Relaxed structures from a DFT study of an adatom of Cu on free-standing monolayer h-BN

They can include metastable forms and reference structures, such as a clean host or a free molecule. Learned potentials proposed many of the starting structures, and made any amorphous part.

A slab (B81CuN81, charge +2, net moment 1 μB), relaxed in r2SCAN+rVV10:
163
Lattice="22.4948 0 0 -11.2474 19.4811 0 0 0 16" pbc="T T F"
N 12.497 5.772 6.75
B 9.999 0.001 6.82
B 12.497 0 6.785
B 14.995 0.001 6.821
N 9.998 1.443 6.811
N 12.497 1.443 6.777
N 14.996 1.443 6.812
B 8.752 2.167 6.84
B 11.248 2.165 6.781
B 13.746 2.165 6.781
B 16.243 2.167 6.841
N 8.749 3.608 6.818
N 11.248 3.608 6.767
N 13.747 3.608 6.768
N 16.245 3.608 6.82
B 7.502 4.331 6.839
B 9.999 4.329 6.78
B 12.497 4.33 6.757
B 14.996 4.33 6.781
B 17.492 4.331 6.841
N 7.499 5.772 6.809
N 9.998 5.772 6.766
N 14.996 5.772 6.767
N 17.495 5.772 6.81
B -3.751 6.495 6.819
B 6.25 6.495 6.818
B 8.749 6.494 6.779
B 11.248 6.493 6.756
B 13.746 6.493 6.756
B 16.246 6.494 6.779
N -3.749 7.936 6.791
N -1.25 7.936 6.813
N 1.25 7.935 6.823
N 3.749 7.936 6.812
N 6.249 7.937 6.791
N 8.748 7.937 6.774
N 11.248 7.936 6.766
N 13.747 7.936 6.766
N 16.246 7.937 6.774
B -4.999 8.658 6.781
B -2.5 8.658 6.79
B 0 8.658 6.8
B 2.499 8.658 6.8
B 4.999 8.659 6.79
B 7.499 8.658 6.782
B 9.998 8.657 6.779
B 12.497 8.657 6.779
B 14.997 8.657 6.779
N -4.999 10.101 6.791
N -2.5 10.101 6.777
N 0 10.101 6.77
N 2.5 10.101 6.77
N 4.999 10.101 6.777
N 7.499 10.101 6.791
N 9.998 10.1 6.808
N 12.497 10.1 6.817
N 14.997 10.1 6.809
B -6.248 10.821 6.818
B -3.749 10.822 6.79
B -1.25 10.822 6.769
B 1.25 10.823 6.762
B 3.75 10.823 6.77
B 6.248 10.822 6.79
B 8.748 10.821 6.818
B 11.248 10.819 6.838
B 13.747 10.819 6.839
N -3.75 12.266 6.812
N -1.25 12.266 6.77
N 1.25 12.266 6.754
N 3.75 12.266 6.771
N 6.249 12.266 6.812
B -2.5 12.987 6.8
B 0 12.987 6.762
B 2.499 12.987 6.762
B 4.999 12.987 6.8
N -2.5 14.431 6.824
N 0 14.431 6.771
N 2.5 14.431 6.772
N 5 14.431 6.824
B -1.25 15.152 6.801
B 1.25 15.152 6.771
B 3.749 15.152 6.801
N -1.25 16.595 6.814
N 1.25 16.595 6.779
N 3.75 16.595 6.814
B 0.001 17.316 6.793
B 2.499 17.316 6.793
N 0 18.76 6.794
N 2.499 18.76 6.794
B 7.505 0.002 6.91
B 17.489 0.002 6.91
N 7.501 1.444 6.897
N 17.494 1.444 6.898
B 6.257 2.169 6.932
B 18.737 2.169 6.934
N 6.251 3.609 6.896
N 18.743 3.609 6.899
B 5.005 4.334 6.908
B 19.99 4.334 6.911
N -2.5 5.773 6.864
N 0 5.772 6.902
N 2.5 5.772 6.901
N 5 5.773 6.862
B -1.251 6.495 6.859
B 1.25 6.496 6.876
B 3.751 6.495 6.858
N -6.248 12.264 6.863
N 8.748 12.264 6.861
N 11.247 12.263 6.896
N 13.747 12.263 6.897
B -4.998 12.985 6.859
B 7.498 12.985 6.857
B 9.996 12.98 6.907
B 12.497 12.977 6.932
B 14.998 12.98 6.91
N -4.999 14.43 6.904
N 7.499 14.43 6.9
B -3.747 15.151 6.878
B 6.247 15.151 6.875
N -3.749 16.595 6.903
N 6.249 16.596 6.901
B -2.497 17.317 6.86
B 4.997 17.317 6.859
N -2.498 18.76 6.864
N 4.998 18.76 6.864
B 5.016 0.006 7.025
B 19.978 0.006 7.027
N 5.003 1.445 7.003
N 19.992 1.445 7.006
B 3.763 2.176 7.024
B 21.231 2.176 7.028
N -1.252 3.61 6.971
N 1.25 3.608 7.008
N 3.752 3.61 6.968
B -0.003 4.335 6.962
B 2.503 4.335 6.96
N -7.497 14.427 6.972
N 9.997 14.427 6.968
N 12.497 14.426 7.004
B -6.245 15.146 6.963
B 8.745 15.146 6.959
B 11.244 15.134 7.024
B 13.75 15.134 7.027
N -6.248 16.595 7.01
N 8.748 16.595 7.006
B -4.992 17.316 6.963
B 7.492 17.316 6.96
N -4.996 18.761 6.971
N 7.495 18.761 6.97
N -0.004 1.448 7.114
N 2.503 1.448 7.111
B 1.25 2.178 7.08
N -8.746 16.589 7.113
N 11.245 16.589 7.111
B -7.487 17.31 7.08
B 9.986 17.31 7.079
N -7.492 18.761 7.112
N 9.992 18.76 7.113
B 2.539 0.024 7.175
B 22.455 0.023 7.178
B 12.497 17.271 7.176
N -9.998 18.759 7.35
Cu -9.978 18.744 9.25

A slab (B81CuN81, charge +1), relaxed in r2SCAN+rVV10:
163
Lattice="22.4948 0 0 -11.2474 19.4811 0 0 0 16" pbc="T T F"
B 2.517 0 7.144
B 5.008 0.002 7.111
B 7.502 0.002 7.087
B 9.998 0.002 7.081
B 12.494 0.002 7.093
B 14.988 0.002 7.12
N 5.002 1.445 7.126
N 7.5 1.444 7.096
N 9.998 1.444 7.087
N 12.496 1.444 7.101
N 14.994 1.445 7.132
B 6.256 2.168 7.112
B 8.75 2.167 7.092
B 11.246 2.167 7.094
B 13.74 2.168 7.116
N 6.251 3.609 7.115
N 8.749 3.609 7.095
N 11.247 3.609 7.095
N 13.745 3.609 7.116
B 5.007 4.334 7.126
B 7.502 4.332 7.101
B 9.998 4.331 7.092
B 12.494 4.332 7.101
B 14.989 4.334 7.126
N -2.501 5.775 7.123
N 0.002 5.775 7.123
N 2.502 5.774 7.126
N 5.001 5.774 7.114
N 7.5 5.773 7.097
N 9.998 5.773 7.089
N 12.496 5.773 7.095
N 14.995 5.774 7.111
N 17.494 5.774 7.124
B -3.755 6.501 7.111
B -1.249 6.501 7.108
B 1.256 6.501 7.113
B 3.756 6.498 7.11
B 6.253 6.496 7.099
B 8.75 6.495 7.089
B 11.246 6.495 7.088
B 13.743 6.496 7.096
B 16.24 6.498 7.107
N -3.75 7.938 7.088
N -1.249 7.937 7.085
N 1.251 7.938 7.09
N 3.751 7.938 7.092
N 6.25 7.937 7.089
N 8.749 7.937 7.085
N 11.247 7.937 7.084
N 13.746 7.937 7.085
N 16.245 7.938 7.088
B -5.002 8.661 7.079
B -2.501 8.662 7.077
B 0.002 8.662 7.078
B 2.503 8.661 7.083
B 5.002 8.659 7.085
B 7.5 8.658 7.085
B 9.998 8.657 7.084
B 12.496 8.658 7.082
B 14.994 8.659 7.081
N -4.999 10.101 7.066
N -2.499 10.101 7.062
N 0.001 10.101 7.064
N 2.5 10.101 7.071
N 5 10.101 7.078
N 7.499 10.1 7.084
N 9.998 10.1 7.086
N 12.497 10.1 7.08
N 14.996 10.101 7.072
B -6.249 10.822 7.066
B -3.75 10.824 7.06
B -1.249 10.824 7.059
B 1.251 10.824 7.064
B 3.75 10.822 7.073
B 6.25 10.82 7.082
B 8.748 10.818 7.089
B 11.247 10.818 7.086
B 13.746 10.82 7.076
N -6.249 12.265 7.063
N -3.749 12.266 7.055
N -1.249 12.266 7.054
N 1.25 12.266 7.06
N 3.75 12.265 7.072
N 6.249 12.264 7.087
N 8.748 12.264 7.1
N 11.248 12.264 7.096
N 13.747 12.264 7.078
B -7.497 12.984 7.072
B -4.998 12.986 7.058
B -2.499 12.988 7.054
B 0 12.988 7.057
B 2.499 12.986 7.066
B 4.998 12.984 7.083
B 7.498 12.98 7.1
B 9.998 12.978 7.109
B 12.498 12.98 7.093
N -7.498 14.429 7.078
N -4.999 14.43 7.06
N -2.499 14.431 7.055
N 0 14.431 7.059
N 2.5 14.43 7.07
N 4.999 14.429 7.091
N 7.498 14.428 7.116
N 9.998 14.427 7.132
N 12.498 14.427 7.107
B -8.744 15.144 7.098
B -6.246 15.149 7.071
B 3.747 15.149 7.084
B 6.246 15.144 7.109
B 8.746 15.137 7.138
B 11.25 15.137 7.134
B -3.748 15.152 7.059
B -1.249 15.152 7.058
B 1.249 15.152 7.066
N -8.746 16.592 7.109
N -6.248 16.595 7.08
N -3.749 16.596 7.065
N -1.249 16.596 7.064
N 1.25 16.596 7.074
N 3.749 16.595 7.093
N 6.248 16.592 7.12
B -9.989 17.302 7.136
B -7.492 17.313 7.099
B -4.995 17.316 7.077
B -2.498 17.317 7.068
B -0.001 17.317 7.072
B 2.496 17.316 7.088
B 4.993 17.313 7.111
B 7.49 17.302 7.143
N -9.989 18.755 7.143
N -7.495 18.76 7.117
N -4.997 18.761 7.091
N -2.499 18.76 7.077
N 0 18.76 7.08
N 2.498 18.761 7.101
N 4.996 18.76 7.128
N 7.49 18.755 7.147
B 17.479 0 7.15
N 2.504 1.444 7.18
N 17.492 1.445 7.184
B -1.249 2.2 7.19
B 1.278 2.181 7.214
B 3.763 2.171 7.152
B 16.233 2.171 7.155
B 18.718 2.181 7.215
N -1.249 3.618 7.152
N 1.253 3.611 7.182
N 3.753 3.61 7.151
N 16.243 3.61 7.151
N 18.743 3.611 7.183
B -2.508 4.344 7.15
B 0.009 4.344 7.15
B 2.512 4.338 7.153
B 17.484 4.339 7.152
N 8.747 16.591 7.169
N 11.249 16.591 7.165
B 9.998 17.285 7.2
B -11.217 19.464 7.185
B 8.718 19.464 7.185
N 0.003 1.445 7.266
N 19.994 1.445 7.264
N 9.998 18.757 7.255
Cu 21.243 0.724 8.946

A slab (B81CuN81, charge +1), relaxed in r2SCAN+rVV10:
163
Lattice="22.4948 0 0 -11.2474 19.4811 0 0 0 16" pbc="T T F"
N 12.497 5.772 6.847
B 11.248 6.493 6.849
B 13.746 6.493 6.849
B 7.507 0.003 6.928
B 10.001 0.001 6.883
B 12.497 0.001 6.866
B 14.993 0.002 6.881
B 17.487 0.003 6.926
N 7.5 1.444 6.922
N 9.999 1.444 6.878
N 12.497 1.443 6.861
N 14.995 1.444 6.876
N 17.494 1.444 6.92
B 6.259 2.17 6.941
B 8.753 2.167 6.892
B 11.249 2.166 6.863
B 13.745 2.166 6.862
B 16.241 2.167 6.89
B 18.735 2.17 6.94
N 6.251 3.609 6.922
N 8.749 3.608 6.881
N 11.248 3.608 6.856
N 13.746 3.608 6.855
N 16.245 3.608 6.878
N 18.743 3.608 6.919
B 5.006 4.335 6.927
B 7.504 4.332 6.891
B 10 4.33 6.862
B 12.497 4.33 6.85
B 14.994 4.33 6.86
B 17.49 4.332 6.888
B 19.988 4.335 6.925
N -2.501 5.772 6.9
N -0.001 5.771 6.921
N 2.5 5.771 6.922
N 5 5.772 6.903
N 7.499 5.772 6.876
N 9.998 5.772 6.855
N 14.996 5.772 6.853
N 17.495 5.772 6.874
B -1.252 6.496 6.898
B 1.25 6.496 6.908
B 3.752 6.496 6.9
B 6.252 6.496 6.881
B 8.75 6.494 6.861
B 16.244 6.494 6.859
B 18.742 6.496 6.878
N -3.75 7.936 6.867
N -1.25 7.936 6.877
N 1.25 7.935 6.882
N 3.75 7.936 6.878
N 6.249 7.936 6.868
N 8.748 7.936 6.859
N 11.247 7.936 6.853
N 13.747 7.936 6.853
N 16.246 7.936 6.857
B -5 8.657 6.862
B -2.501 8.658 6.867
B -0.001 8.659 6.871
B 2.5 8.659 6.872
B 5 8.659 6.868
B 7.499 8.657 6.863
B 9.998 8.656 6.86
B 12.497 8.655 6.859
B 14.996 8.656 6.859
N -4.999 10.1 6.867
N -2.5 10.101 6.861
N 0 10.1 6.859
N 2.5 10.1 6.859
N 4.999 10.101 6.862
N 7.499 10.1 6.867
N 9.998 10.1 6.874
N 12.497 10.099 6.877
N 14.996 10.1 6.874
B -3.749 10.821 6.867
B -1.25 10.822 6.859
B 1.25 10.823 6.856
B 3.749 10.822 6.859
B 6.249 10.821 6.867
B 8.748 10.818 6.878
B 11.247 10.816 6.888
B 13.747 10.816 6.888
B 16.246 10.818 6.879
N -6.249 12.264 6.9
N -3.75 12.265 6.878
N -1.25 12.266 6.86
N 1.25 12.266 6.853
N 3.75 12.266 6.859
N 6.249 12.266 6.877
N 8.748 12.264 6.899
N 11.247 12.263 6.917
N 13.747 12.263 6.918
B -4.998 12.983 6.899
B -2.499 12.986 6.873
B 0 12.987 6.857
B 2.499 12.987 6.856
B 4.998 12.986 6.872
B 7.497 12.983 6.897
B 9.996 12.978 6.924
B 12.497 12.975 6.938
B 14.998 12.978 6.924
N -5 14.43 6.922
N -2.501 14.431 6.884
N 0 14.431 6.861
N 2.5 14.431 6.86
N 5 14.431 6.882
N 7.499 14.43 6.92
B -3.747 15.15 6.909
B -1.249 15.152 6.874
B 1.25 15.152 6.86
B 3.748 15.152 6.873
B 6.246 15.15 6.907
N -3.75 16.596 6.923
N -1.25 16.595 6.88
N 1.25 16.595 6.864
N 3.749 16.595 6.879
N 6.249 16.596 6.921
B -2.496 17.317 6.902
B 0.001 17.317 6.87
B 2.498 17.317 6.87
B 4.995 17.317 6.9
N -2.498 18.76 6.904
N 0 18.76 6.871
N 2.499 18.76 6.87
N 4.998 18.76 6.902
B 5.017 0.006 6.997
B 19.977 0.006 6.997
N 5.002 1.445 6.986
N 19.992 1.445 6.986
B 1.249 2.178 7.033
B 3.764 2.177 6.997
B 21.23 2.177 6.997
N -1.252 3.609 6.961
N 1.25 3.607 6.986
N 3.752 3.609 6.963
B -0.004 4.336 6.955
B 2.503 4.336 6.956
N -7.498 14.427 6.96
N 9.997 14.427 6.959
N 12.497 14.426 6.983
B -6.245 15.145 6.955
B 8.744 15.145 6.954
B 11.244 15.132 6.995
B 13.75 15.132 6.995
N -6.249 16.595 6.986
N 8.748 16.595 6.984
B -7.486 17.309 7.032
B -4.991 17.316 6.957
B 7.491 17.316 6.955
B 9.985 17.309 7.032
N -4.996 18.76 6.962
N 7.495 18.76 6.961
B 2.54 0.023 7.106
B 22.454 0.023 7.107
N -0.004 1.447 7.058
N 2.503 1.447 7.057
N -8.746 16.589 7.057
N 11.245 16.589 7.055
B 12.497 17.269 7.106
N -7.493 18.76 7.057
N 9.992 18.76 7.058
N -9.998 18.759 7.258
Cu -9.987 18.76 9.153

A slab (B81CuN81, charge +1), relaxed in HSE06:
163
Lattice="22.4557 0 0 -11.2278 19.4472 0 0 0 16" pbc="T T F"
B 9.98 0.001 7.047
N 8.733 3.602 7.049
B 7.489 4.324 7.049
B 9.98 4.323 7.046
N 7.486 5.763 7.037
N 9.98 5.762 7.035
N 12.474 5.763 7.047
B 3.748 6.486 7.048
B 6.241 6.484 7.035
B 8.734 6.483 7.028
B 11.227 6.483 7.033
B 13.719 6.484 7.046
N -3.744 7.923 7.032
N -1.248 7.922 7.027
N 1.249 7.923 7.028
N 3.744 7.923 7.025
N 6.239 7.923 7.021
N 8.733 7.923 7.019
N 11.228 7.923 7.021
N 13.722 7.923 7.027
N 16.217 7.923 7.031
B -4.993 8.645 7.02
B -2.496 8.646 7.016
B 0.001 8.646 7.016
B 2.498 8.645 7.018
B 4.993 8.644 7.017
B 7.487 8.642 7.016
B 9.98 8.642 7.018
B 12.474 8.642 7.019
B 14.968 8.644 7.02
N -4.991 10.083 7.001
N -2.495 10.083 6.996
N 0 10.083 6.997
N 2.496 10.083 7.004
N 4.991 10.083 7.01
N 7.486 10.083 7.015
N 9.98 10.083 7.018
N 12.475 10.083 7.015
N 14.97 10.083 7.008
B -6.239 10.803 7.001
B -3.743 10.804 6.993
B -1.248 10.805 6.991
B 1.248 10.804 6.997
B 3.744 10.803 7.006
B 6.238 10.802 7.015
B 8.733 10.8 7.022
B 11.228 10.8 7.022
B 13.722 10.802 7.012
N -6.238 12.244 7.001
N -3.743 12.244 6.988
N -1.248 12.244 6.986
N 1.248 12.244 6.994
N 3.743 12.244 7.009
N 6.238 12.243 7.026
N 8.733 12.243 7.04
N 11.228 12.243 7.038
N 13.722 12.243 7.02
B -7.485 12.961 7.017
B -4.99 12.964 6.997
B -2.495 12.965 6.988
B 0 12.965 6.992
B 2.495 12.964 7.005
B 4.99 12.961 7.025
B 7.485 12.958 7.045
B 12.476 12.958 7.041
N -7.486 14.404 7.033
N -4.991 14.405 7.007
N -2.495 14.405 6.995
N 0 14.406 7
N 2.496 14.405 7.017
N 4.991 14.404 7.044
B -6.236 15.123 7.027
B -3.742 15.125 7.007
B -1.248 15.126 7.003
B 1.247 15.125 7.016
B 3.741 15.123 7.039
N -6.238 16.566 7.045
N -3.743 16.567 7.022
N -1.247 16.567 7.019
N 1.248 16.567 7.033
B -4.987 17.286 7.041
B -2.494 17.287 7.026
B -0.001 17.287 7.033
N -2.495 18.728 7.041
N 0 18.728 7.048
B 2.511 0 7.13
B 4.998 0.001 7.082
B 7.489 0.001 7.052
B 12.472 0.001 7.065
B 14.963 0.001 7.097
B 17.45 0 7.137
N 4.992 1.442 7.091
N 7.486 1.441 7.058
N 9.98 1.441 7.054
N 12.474 1.441 7.073
N 14.968 1.442 7.108
B 3.755 2.166 7.117
B 6.244 2.164 7.07
B 8.735 2.163 7.053
B 11.226 2.163 7.061
B 13.717 2.164 7.088
B 16.205 2.166 7.132
N -1.247 3.609 7.128
N 3.745 3.603 7.105
N 6.239 3.602 7.065
N 11.227 3.602 7.056
N 13.721 3.603 7.083
N 16.215 3.603 7.122
B -2.503 4.335 7.12
B 0.008 4.335 7.115
B 2.506 4.33 7.107
B 4.997 4.326 7.073
B 12.472 4.324 7.061
B 14.963 4.326 7.09
B 17.454 4.33 7.121
N -2.497 5.763 7.08
N 0.002 5.763 7.076
N 2.497 5.763 7.07
N 4.992 5.763 7.052
N 14.969 5.763 7.067
N 17.463 5.763 7.082
B -3.748 6.488 7.064
B -1.248 6.488 7.058
B 1.253 6.488 7.057
B 16.212 6.486 7.059
B 9.98 12.956 7.056
N 7.486 14.403 7.074
N 9.98 14.402 7.095
N 12.475 14.403 7.069
B -8.73 15.118 7.063
B 6.235 15.118 7.071
B 8.731 15.112 7.107
B 11.229 15.112 7.105
N -8.733 16.564 7.088
N 3.743 16.566 7.059
N 6.237 16.564 7.096
B -9.973 17.273 7.126
B -7.48 17.283 7.074
B 2.492 17.286 7.055
B 4.985 17.283 7.086
B 7.478 17.272 7.129
N -9.974 18.723 7.141
N -7.483 18.728 7.096
N -4.99 18.728 7.058
N 2.494 18.728 7.074
N 4.988 18.728 7.108
N 7.479 18.723 7.142
N 2.498 1.442 7.16
N 17.463 1.442 7.168
B -1.247 2.192 7.182
B 1.273 2.176 7.197
B 18.687 2.176 7.203
N 1.25 3.603 7.15
N 18.711 3.603 7.159
N 8.733 16.563 7.156
N 11.228 16.563 7.155
B 9.98 17.257 7.197
B -11.201 19.431 7.189
B 8.707 19.43 7.188
N 0.001 1.441 7.269
N 19.96 1.441 7.271
N 9.98 18.725 7.268
Cu 21.2 0.746 9.014

A slab (B81CuN81, net moment 1 μB), relaxed in HSE06:
163
Lattice="22.4557 0 0 -11.2278 19.4472 0 0 0 16" pbc="T T F"
B 4.994 0.001 0.018
B 7.487 0 0.011
B 9.981 0 0.011
B 12.476 0 0.011
B 14.97 0 0.009
B 17.464 0 0.009
B 19.957 0.001 0.015
N -0.001 1.442 0.025
N 2.496 1.442 0.027
N 4.991 1.441 0.015
N 7.486 1.441 0.01
N 9.981 1.44 0.01
N 12.476 1.44 0.011
N 14.97 1.441 0.01
N 17.465 1.441 0.009
N 19.96 1.441 0.013
B -1.25 2.163 0.016
B 1.248 2.163 0.026
B 3.746 2.163 0.017
B 6.239 2.162 0.012
B 8.734 2.161 0.01
B 11.228 2.161 0.011
B 13.723 2.161 0.011
B 16.217 2.161 0.01
B 18.712 2.162 0.011
N -1.248 3.602 0.011
N 1.248 3.601 0.015
N 3.743 3.602 0.01
N 6.238 3.602 0.01
N 8.733 3.601 0.01
N 11.228 3.601 0.011
N 13.723 3.601 0.011
N 16.218 3.601 0.01
N 18.713 3.602 0.009
B -2.496 4.322 0.01
B 0 4.322 0.012
B 2.496 4.322 0.012
B 4.991 4.322 0.01
B 7.486 4.322 0.01
B 9.981 4.322 0.011
B 12.475 4.322 0.012
B 14.97 4.322 0.011
B 17.465 4.322 0.01
N -2.495 5.762 0.01
N 0 5.762 0.011
N 2.495 5.762 0.01
N 4.991 5.762 0.009
N 7.486 5.762 0.01
N 9.981 5.762 0.011
N 12.475 5.762 0.012
N 14.97 5.762 0.012
N 17.465 5.762 0.01
B -3.743 6.483 0.011
B -1.248 6.483 0.011
B 1.248 6.483 0.011
B 3.743 6.483 0.01
B 6.238 6.483 0.01
B 8.733 6.482 0.011
B 11.228 6.482 0.012
B 13.723 6.482 0.012
B 16.218 6.482 0.012
N -3.743 7.923 0.012
N -1.248 7.923 0.012
N 1.248 7.923 0.012
N 3.743 7.923 0.01
N 6.238 7.923 0.01
N 8.733 7.923 0.011
N 11.228 7.923 0.012
N 13.723 7.923 0.012
N 16.218 7.923 0.012
B -4.99 8.643 0.012
B -2.495 8.643 0.012
B 0 8.643 0.012
B 2.495 8.643 0.012
B 4.99 8.643 0.011
B 7.485 8.643 0.011
B 9.98 8.643 0.011
B 12.475 8.643 0.012
B 14.971 8.643 0.012
N -4.99 10.083 0.012
N -2.495 10.084 0.013
N 0 10.084 0.013
N 2.495 10.084 0.012
N 4.99 10.084 0.011
N 7.485 10.083 0.01
N 9.98 10.083 0.01
N 12.475 10.083 0.011
N 14.971 10.083 0.011
B -6.237 10.803 0.012
B -3.742 10.804 0.013
B -1.247 10.804 0.014
B 1.248 10.804 0.013
B 3.743 10.804 0.012
B 6.238 10.804 0.011
B 8.733 10.803 0.01
B 11.228 10.803 0.011
B 13.723 10.803 0.011
N -6.237 12.244 0.011
N -3.743 12.244 0.013
N -1.247 12.244 0.014
N 1.248 12.244 0.013
N 3.743 12.244 0.012
N 6.238 12.244 0.01
N 8.733 12.244 0.009
N 11.228 12.244 0.01
N 13.723 12.244 0.01
B -7.485 12.963 0.011
B -4.99 12.964 0.012
B -2.495 12.965 0.013
B 0 12.965 0.014
B 2.495 12.965 0.013
B 4.99 12.965 0.011
B 7.485 12.964 0.01
B 9.98 12.963 0.01
B 12.475 12.963 0.012
N -7.485 14.404 0.012
N -4.99 14.405 0.012
N -2.495 14.405 0.013
N 0 14.405 0.013
N 2.495 14.405 0.012
N 4.99 14.405 0.01
N 7.485 14.405 0.009
N 9.98 14.404 0.01
N 12.475 14.404 0.015
B -8.732 15.122 0.018
B -6.237 15.125 0.014
B -3.742 15.125 0.013
B -1.247 15.125 0.013
B 1.248 15.125 0.013
B 3.743 15.125 0.011
B 6.237 15.125 0.01
B 8.732 15.125 0.012
B 11.227 15.122 0.017
N -8.732 16.564 0.028
N -6.237 16.566 0.016
N -3.742 16.566 0.012
N -1.247 16.566 0.012
N 1.248 16.566 0.012
N 3.743 16.566 0.01
N 6.238 16.566 0.009
N 8.733 16.566 0.013
N 11.227 16.564 0.026
B -7.483 17.285 0.028
B -4.989 17.286 0.014
B -2.495 17.286 0.011
B 0 17.286 0.012
B 2.495 17.286 0.011
B 4.99 17.286 0.009
B 7.484 17.286 0.011
B 9.978 17.285 0.024
N -7.483 18.727 0.028
N -4.989 18.727 0.011
N -2.494 18.727 0.01
N 0 18.727 0.011
N 2.495 18.727 0.01
N 4.99 18.727 0.008
N 7.484 18.727 0.009
N 9.978 18.727 0.024
B 2.507 0.006 0.06
B 22.444 0.006 0.058
B 12.475 17.273 0.059
N -9.98 18.727 0.113
Cu -9.981 18.727 2.423

A slab (B81CuN81, charge -1), relaxed in r2SCAN+rVV10:
163
Lattice="22.4948 0 0 -11.2474 19.4811 0 0 0 16" pbc="T T F"
N 0 10.102 6.641
B -1.249 10.823 6.641
B 1.25 10.822 6.638
N -1.249 12.266 6.633
N 1.25 12.266 6.626
N 3.749 12.266 6.647
B -2.499 12.988 6.65
B 0 12.987 6.627
B 2.5 12.987 6.633
N 0 14.43 6.628
N 2.499 14.43 6.631
B -1.25 15.152 6.647
B 1.25 15.152 6.632
B 3.75 15.152 6.649
N 1.249 16.594 6.641
B 7.496 -0.002 6.741
B 9.997 -0.001 6.701
B 12.498 -0.001 6.68
B 15 -0.002 6.694
N 9.998 1.442 6.719
N 12.498 1.442 6.697
N 14.997 1.442 6.709
B 8.745 2.163 6.742
B 11.248 2.163 6.714
B 13.75 2.163 6.707
B 16.253 2.161 6.736
N 8.748 3.607 6.749
N 11.248 3.607 6.727
N 13.748 3.607 6.717
N 16.247 3.607 6.734
B 9.997 4.328 6.74
B 12.499 4.328 6.724
B 15.001 4.327 6.723
B 17.502 4.325 6.742
N -2.499 5.774 6.721
N 0 5.776 6.719
N 2.499 5.774 6.731
N 4.998 5.772 6.747
N 7.498 5.772 6.749
N 9.998 5.772 6.741
N 12.498 5.772 6.729
N 14.998 5.772 6.719
N 17.497 5.772 6.718
B -3.746 6.492 6.708
B -1.248 6.492 6.704
B 1.249 6.492 6.708
B 3.746 6.492 6.726
B 6.246 6.492 6.741
B 8.747 6.493 6.741
B 11.248 6.494 6.735
B 13.749 6.493 6.724
B 16.25 6.492 6.713
N -3.748 7.938 6.685
N -1.249 7.939 6.674
N 1.25 7.939 6.676
N 3.749 7.938 6.698
N 6.248 7.937 6.722
N 8.748 7.937 6.733
N 11.248 7.937 6.733
N 13.748 7.937 6.723
N 16.247 7.937 6.703
B -4.997 8.658 6.69
B -2.498 8.657 6.67
B 0 8.657 6.662
B 2.499 8.657 6.674
B 4.998 8.658 6.702
B 7.497 8.659 6.724
B 9.998 8.66 6.732
B 12.498 8.66 6.729
B 14.998 8.659 6.713
N -4.998 10.102 6.682
N -2.499 10.102 6.653
N 2.499 10.102 6.651
N 4.998 10.102 6.683
N 7.498 10.102 6.715
N 9.998 10.102 6.731
N 12.498 10.102 6.731
N 14.997 10.102 6.712
B -6.248 10.824 6.699
B -3.748 10.823 6.665
B 3.749 10.823 6.66
B 6.248 10.824 6.696
B 8.748 10.826 6.726
B 11.248 10.827 6.737
B 13.747 10.826 6.726
N -6.247 12.266 6.704
N -3.748 12.266 6.664
N 6.248 12.266 6.688
N 8.748 12.267 6.729
N 11.248 12.267 6.748
N 13.748 12.267 6.734
B -7.498 12.991 6.726
B -4.999 12.989 6.689
B 4.999 12.988 6.665
B 7.499 12.991 6.712
N -7.496 14.43 6.738
N -4.997 14.429 6.699
N -2.498 14.43 6.656
N 4.997 14.429 6.663
N 7.497 14.43 6.715
B -6.249 15.154 6.728
B -3.749 15.152 6.685
B 6.25 15.154 6.693
N -6.245 16.593 6.745
N -3.747 16.594 6.701
N -1.249 16.594 6.66
N 3.748 16.594 6.657
N 6.246 16.593 6.702
B -5.001 17.316 6.734
B -2.5 17.316 6.69
B 0 17.316 6.658
B 2.501 17.316 6.655
B 5.002 17.316 6.687
B 7.502 17.318 6.747
N -2.498 18.759 6.709
N 0 18.759 6.675
N 2.499 18.759 6.671
N 4.998 18.758 6.704
B 6.255 19.478 6.745
N 4.999 1.442 6.802
N 7.498 1.442 6.755
N 17.496 1.442 6.763
B -1.237 2.158 6.849
B 3.738 2.158 6.829
B 6.242 2.161 6.779
B 18.757 2.158 6.801
N -1.25 3.612 6.774
N 1.25 3.612 6.781
N 3.748 3.608 6.794
N 6.248 3.607 6.775
N 18.747 3.608 6.77
B -2.494 4.325 6.757
B 0 4.325 6.761
B 2.494 4.325 6.77
B 4.993 4.325 6.774
B 7.495 4.327 6.759
B 9.998 12.995 6.751
B 12.497 12.995 6.754
N 9.997 14.431 6.773
N 12.498 14.431 6.779
B -8.749 15.159 6.771
B 8.749 15.159 6.753
B 11.248 15.165 6.81
N -8.744 16.593 6.789
N 8.745 16.593 6.767
B -7.501 17.318 6.782
B 9.997 17.331 6.848
N -7.494 18.757 6.798
N -4.997 18.758 6.752
N 7.495 18.758 6.762
B -6.254 19.478 6.787
B 8.76 19.473 6.843
N 2.499 1.443 6.875
N 19.995 1.443 6.853
N 0 1.457 6.909
B 1.237 2.158 6.859
N 11.247 16.595 6.861
B -9.997 17.33 6.86
N -9.986 18.752 6.916
N 9.985 18.753 6.903
B -8.76 19.473 6.868
B -0.002 0 7.242
Cu 22.482 0.001 9.374
